Relaxed structures from a DFT study of the gas-phase abstraction Ru(cymene)(chd) + H → Ru(cyclo[C(CH(CH3)2)CHCHC(CH2)CHCH])(chd) + H2; chd: 1,3-cyclohexadiene, cymene: p-cymene

They can include metastable forms and fragments. Learned potentials proposed many of the starting structures.

A free molecule (16 C, 21 H and 1 Ru atoms, doublet), relaxed in ωB97X-D3(BJ):
38
pbc="F F F"
Ru -0.138 -0.516 -0.127
C 0.238 -1.34 -3.333
H -0.684 -1.618 -3.847
H 1.154 -1.889 -3.559
C 0.236 -0.318 -2.359
C -0.968 0.373 -1.971
H -1.907 0.099 -2.456
C -0.975 1.359 -0.96
H -1.92 1.832 -0.683
C 0.202 1.667 -0.214
C 0.158 2.73 0.868
H -0.899 2.817 1.174
C 0.969 2.36 2.112
H 2.047 2.305 1.893
H 0.833 3.12 2.897
H 0.652 1.385 2.51
C 0.599 4.083 0.292
H 0.511 4.881 1.047
H -0.012 4.364 -0.58
H 1.651 4.039 -0.035
C 1.414 1.018 -0.593
H 2.336 1.218 -0.043
C 1.413 0.011 -1.58
H 2.332 -0.547 -1.771
C -1.093 -1.075 1.673
H -1.519 -0.329 2.35
C 0.285 -1.444 1.733
H 0.972 -0.992 2.453
C 0.707 -2.31 0.67
H 1.791 -2.457 0.577
C -0.137 -3.511 0.266
H 0.194 -3.85 -0.729
H 0.046 -4.353 0.959
C -1.626 -3.131 0.235
H -2.053 -3.325 -0.762
H -2.208 -3.745 0.947
C -1.799 -1.653 0.563
H -2.806 -1.256 0.38

The reactants' complex (16 C, 23 H and 1 Ru atoms, doublet), relaxed in ωB97X-D3(BJ):
40
pbc="F F F"
Ru -0.586 -0.695 -0.094
C -3.879 -0.324 -0.886
H -3.951 -1.294 -1.399
H -4.558 0.382 -1.392
H -4.233 -0.455 0.147
C -2.463 0.191 -0.906
C -1.954 0.982 0.161
H -2.587 1.178 1.029
C -0.619 1.495 0.145
H -0.264 2.071 0.999
C 0.263 1.175 -0.911
C 1.701 1.655 -0.963
H 2.277 0.843 -1.44
C 2.308 1.905 0.418
H 3.39 2.095 0.33
H 2.158 1.037 1.076
H 1.862 2.789 0.902
C 1.803 2.902 -1.853
H 1.407 2.709 -2.863
H 2.85 3.231 -1.952
H 1.223 3.734 -1.419
C -0.243 0.348 -1.97
H 0.437 0.038 -2.767
C -1.585 -0.11 -1.985
H -1.928 -0.751 -2.8
C -0.202 -2.771 -0.084
H -0.553 -3.423 -0.889
C -1.032 -2.429 1.028
H -2.057 -2.801 1.12
C -0.448 -1.446 1.901
H -1.124 -1.021 2.653
C 0.998 -1.584 2.36
H 1.07 -2.318 3.184
H 1.326 -0.619 2.78
C 1.888 -1.99 1.175
H 2.701 -1.261 1.028
H 2.381 -2.962 1.364
C 1.053 -2.068 -0.097
H 1.638 -2.162 -1.021
H -0.47 1.721 3.892
